Relaxed point defects in CsAlS2 (C2/c)

Each is one defect in a periodic cell, named by the atoms that it adds and removes. Nearby atoms may have rearranged, and its site needn't be the most stable one. Unless it was free, the lattice is the bulk crystal's, which may come from another functional.

P in place of one S atom (Al12Cs12PS23, charge -1), loosely relaxed in r2SCAN:
48
Lattice="0 -12.3895 0 0.7781 -6.1948 -10.7078 11.3216 -6.1948 0.1887" pbc="T T T"
P 1.976 -17.255 -10.175
S 5.708 -11.133 -10.153
S 9.478 -17.374 -10.056
Cs 7.836 -14.181 -9.292
Al 4.015 -12.373 -9.326
Cs 3.925 -7.923 -9.324
Cs 11.542 -20.423 -9.18
Al 7.79 -18.611 -9.224
Al 11.594 -12.348 -9.203
S 2.321 -11.142 -8.493
S 6.121 -17.349 -8.395
S 9.762 -11.232 -8.338
S 4.583 -13.557 -7.494
S 0.71 -7.445 -7.522
S 8.349 -19.785 -7.384
Cs 2.844 -16.783 -6.722
Al 2.87 -12.344 -6.668
Al 6.656 -18.544 -6.567
Cs 6.646 -10.568 -6.595
Cs 10.417 -16.773 -6.522
Al 10.363 -12.393 -6.525
S 1.175 -13.604 -5.889
S 4.955 -7.398 -5.766
S 8.665 -13.619 -5.662
S 3.406 -11.189 -4.814
S 7.202 -17.376 -4.722
S 10.922 -11.185 -4.689
Al 1.693 -12.446 -4.018
Cs 1.687 -8.024 -3.981
Cs 5.446 -14.199 -3.896
Al 9.245 -12.423 -3.85
Al 5.495 -6.219 -3.925
Cs 9.296 -7.999 -3.808
S 11.315 -17.41 -3.057
S 3.794 -4.977 -3.13
S 7.553 -11.182 -3.02
S 2.24 -13.627 -2.203
S 6.04 -7.392 -2.084
S 9.828 -13.574 -2.003
Al 0.597 -12.284 -1.283
Al 4.36 -6.12 -1.274
Cs 0.562 -4.335 -1.312
Cs 8.248 -16.778 -1.163
Al 8.126 -12.349 -1.183
Cs 4.272 -10.574 -1.203
S 2.652 -7.328 -0.459
S 6.447 -13.598 -0.348
S 10.194 -7.395 -0.324

P in place of one S atom (Al12Cs12PS23, charge +1), relaxed in r2SCAN:
48
Lattice="0 -12.3895 0 0.7781 -6.1948 -10.7078 11.3216 -6.1948 0.1887" pbc="T T T"
S 9.446 -17.359 -10.155
S 5.715 -11.254 -10.081
P 1.772 -17.637 -9.659
Al 10.934 -12.241 -9.517
Cs 4.213 -8.125 -9.351
Al 7.766 -18.624 -9.334
Cs 7.589 -14.293 -9.187
Al 3.981 -12.418 -9.232
Cs 11.513 -20.369 -9.124
S 6.035 -17.426 -8.506
S 2.319 -11.131 -8.377
S 9.432 -11.116 -8.41
S 1.081 -6.774 -8.089
S 8.275 -19.814 -7.481
S 4.511 -13.563 -7.361
Al 10.507 -12.096 -6.678
Al 6.583 -18.573 -6.649
Cs 10.389 -16.921 -6.583
Al 2.838 -12.304 -6.515
Cs 6.497 -10.549 -6.514
Cs 3.02 -16.584 -6.404
S 9.22 -13.71 -5.826
S 4.88 -7.386 -5.789
S 1.098 -13.459 -5.659
S 7.136 -17.384 -4.814
S 11.065 -11.036 -4.809
S 3.458 -11.193 -4.652
Al 9.465 -12.431 -3.965
Cs 1.769 -7.988 -4.011
Cs 5.514 -14.202 -3.919
Cs 9.195 -8.012 -3.935
Al 5.464 -6.247 -3.927
Al 1.749 -12.379 -3.781
S 7.67 -11.283 -3.224
S 3.805 -5.002 -3.036
S 0.259 -11.038 -2.736
S 9.963 -13.549 -2.078
S 6.027 -7.446 -2.105
S 2.246 -13.746 -2.034
Cs 8.035 -16.686 -1.444
Al 8.197 -12.361 -1.308
Cs 0.585 -4.429 -1.261
Cs 4.374 -10.592 -1.242
Al 4.353 -6.216 -1.215
Al 0.593 -12.553 -1.111
S 6.497 -13.601 -0.49
S 9.921 -7.412 -0.488
S 2.646 -7.43 -0.349

P in place of one S atom (Al12Cs12PS23, charge +3), loosely relaxed in r2SCAN:
48
Lattice="0 -12.3895 0 0.7781 -6.1948 -10.7078 11.3216 -6.1948 0.1887" pbc="T T T"
S 9.464 -17.358 -10.125
S 5.738 -11.286 -10.056
P 1.827 -17.836 -9.65
Al 10.887 -12.425 -9.524
Al 7.776 -18.623 -9.33
Cs 4.343 -8.215 -9.335
Cs 11.514 -20.296 -9.171
Al 3.988 -12.44 -9.214
Cs 7.516 -14.338 -9.132
S 6.009 -17.459 -8.527
S 9.547 -11.071 -8.474
S 2.309 -11.169 -8.378
S 1.106 -6.83 -8.131
S 8.262 -19.822 -7.479
S 4.54 -13.549 -7.332
Al 6.57 -18.573 -6.652
Al 10.462 -12.057 -6.66
Cs 10.365 -16.915 -6.476
Al 2.85 -12.305 -6.499
Cs 6.502 -10.545 -6.49
Cs 3.069 -16.578 -6.381
S 9.142 -13.641 -5.854
S 4.866 -7.368 -5.769
S 1.152 -13.507 -5.608
S 7.116 -17.347 -4.841
S 11.118 -11.052 -4.815
S 3.433 -11.138 -4.654
Al 9.484 -12.42 -3.958
Cs 9.171 -8.038 -4.007
Cs 5.526 -14.159 -3.908
Cs 1.795 -7.996 -3.885
Al 5.464 -6.207 -3.931
Al 1.724 -12.304 -3.791
S 7.709 -11.254 -3.198
S 3.816 -4.968 -3
S 11.405 -17.241 -2.675
S 9.986 -13.544 -2.076
S 6.059 -7.4 -2.115
S 2.194 -13.596 -1.936
Cs 7.983 -16.651 -1.453
Al 0.348 -12.556 -1.27
Al 8.236 -12.346 -1.293
Cs 4.561 -10.542 -1.334
Cs 0.615 -4.429 -1.26
Al 4.369 -6.214 -1.204
S 6.519 -13.581 -0.497
S 9.796 -7.494 -0.54
S 2.69 -7.459 -0.337

P in place of one S atom (Al12Cs12PS23, charge +2, atomic moments summing to 0.5 μB), relaxed in r2SCAN:
48
Lattice="0 -12.3895 0 0.7781 -6.1948 -10.7078 11.3216 -6.1948 0.1887" pbc="T T T"
S 9.428 -17.338 -10.161
S 5.749 -11.297 -10.04
P 1.854 -17.782 -9.648
Al 10.919 -12.421 -9.505
Al 7.753 -18.622 -9.353
Cs 4.34 -8.216 -9.357
Cs 11.511 -20.244 -9.168
Al 3.995 -12.436 -9.197
Cs 7.499 -14.345 -9.137
S 5.978 -17.471 -8.55
S 9.579 -11.052 -8.482
S 2.32 -11.151 -8.361
S 1.148 -6.768 -8.112
S 8.245 -19.821 -7.501
S 4.535 -13.542 -7.304
Al 6.546 -18.578 -6.669
Al 10.485 -12.023 -6.658
Cs 10.34 -16.966 -6.498
Al 2.833 -12.306 -6.489
Cs 6.488 -10.539 -6.509
Cs 3.089 -16.571 -6.357
S 9.223 -13.659 -5.876
S 4.861 -7.391 -5.773
S 1.132 -13.509 -5.606
S 7.093 -17.349 -4.855
S 11.114 -11.018 -4.812
S 3.421 -11.149 -4.63
Al 9.495 -12.421 -3.973
Cs 9.13 -8.033 -4.01
Cs 5.501 -14.174 -3.899
Cs 1.812 -7.994 -3.866
Al 5.454 -6.224 -3.93
Al 1.719 -12.332 -3.785
S 7.696 -11.281 -3.245
S 3.813 -4.981 -2.988
S 11.389 -17.257 -2.676
S 9.991 -13.536 -2.09
S 6.061 -7.41 -2.112
S 2.207 -13.586 -1.908
Cs 7.949 -16.674 -1.444
Al 0.369 -12.548 -1.266
Al 8.222 -12.348 -1.319
Cs 4.562 -10.547 -1.327
Al 4.376 -6.226 -1.191
Cs 0.649 -4.437 -1.249
S 6.515 -13.593 -0.523
S 9.837 -7.503 -0.507
S 2.697 -7.474 -0.309
